Relaxed structures: Pnma LaYO3(110) on P63/mmc MoTe2(0001)

1 cell of LaYO3(110) on 6 of MoTe2(0001), with [001] along [1-100]; the film is strained by +4.7% and +1.9% in the plane and −2.2% along its normal. The learned potential PET-MAD placed the film on the substrate, for up to three pairs of terminations. DFT then relaxed up to 6 Å on each side of the interface, with the rest of the substrate held and the rest of the film rigid, and the same atoms of each slab alone.

The strained slab of Pnma LaYO3(110) alone (16 La, 48 O and 16 Y atoms), relaxed in r2SCAN+rVV10:
80
Lattice="0 6.1415 0 -10.6375 0 0 0 0 33.6" pbc="T T F"
La -3.763 4.193 7.285
O -1.748 3.084 7.445
O -3.503 0.249 7.556
O -6.008 4.949 7.866
Y -5.456 0.828 8.51
Y -0.172 4.044 8.521
O -4.238 2.789 9.049
La -2.151 1.288 9.253
O -7.25 1.814 9.361
O -9.165 5.095 9.619
O -10.574 2.333 9.722
O -1.67 4.962 9.748
La -6.97 4.058 9.782
O -4.716 6.014 10.272
Y -8.932 0.984 10.636
Y -3.563 4.135 10.877
O -2.451 2.272 11.383
O -5.531 3.367 11.734
La -0.068 4.05 11.812
O -8.643 2.865 12.028
O -7.364 6.016 11.95
La -5.288 1.031 12.231
O -10.435 0.257 12.261
O -2.899 5.299 12.622
Y -1.782 1.048 13.181
Y -7.102 4.12 13.18
O -0.598 2.923 13.768
O -3.762 1.84 14.087
La -8.985 1.125 14.171
O -5.517 5.304 14.336
O -6.883 2.219 14.425
La -3.401 4.192 14.597
O -8.644 4.918 14.684
O -1.18 5.976 15.005
Y -5.3 1.047 15.595
Y -10.62 4.121 15.593
O -9.417 2.265 16.183
O -1.958 3.324 16.503
La -7.203 4.043 16.59
O -5.082 2.937 16.846
O -3.718 6.02 16.765
La -1.612 0.973 17.017
O -6.84 0.255 17.1
O -10.004 5.318 17.418
Y -8.816 1.048 18.01
Y -3.498 4.12 18.008
O -7.632 2.923 18.597
O -0.158 1.84 18.916
La -5.381 1.125 19
O -1.913 5.304 19.164
O -3.28 2.219 19.253
La -10.435 4.192 19.426
O -5.041 4.918 19.512
O -8.214 5.976 19.833
Y -1.697 1.047 20.423
Y -7.016 4.121 20.422
O -5.814 2.265 21.012
O -9.014 3.32 21.325
La -3.533 4.077 21.378
O -1.445 2.962 21.637
O -0.145 5.939 21.577
La -8.745 0.97 21.799
O -3.255 0.278 21.895
O -6.349 5.329 22.237
Y -5.232 1.051 22.743
Y -10.517 4.043 22.962
O -4.064 2.942 23.336
La -1.827 0.961 23.848
O -7.182 1.894 23.787
O -8.864 5.384 23.892
O -10.281 2.011 23.989
O -1.553 4.867 24.258
La -6.653 4.35 24.372
O -4.565 5.86 24.604
Y -8.617 0.969 25.079
Y -3.348 3.873 25.107
O -2.791 1.848 25.761
O -5.313 3.254 26.033
O -7.014 0.024 26.153
La -4.989 1.073 26.402
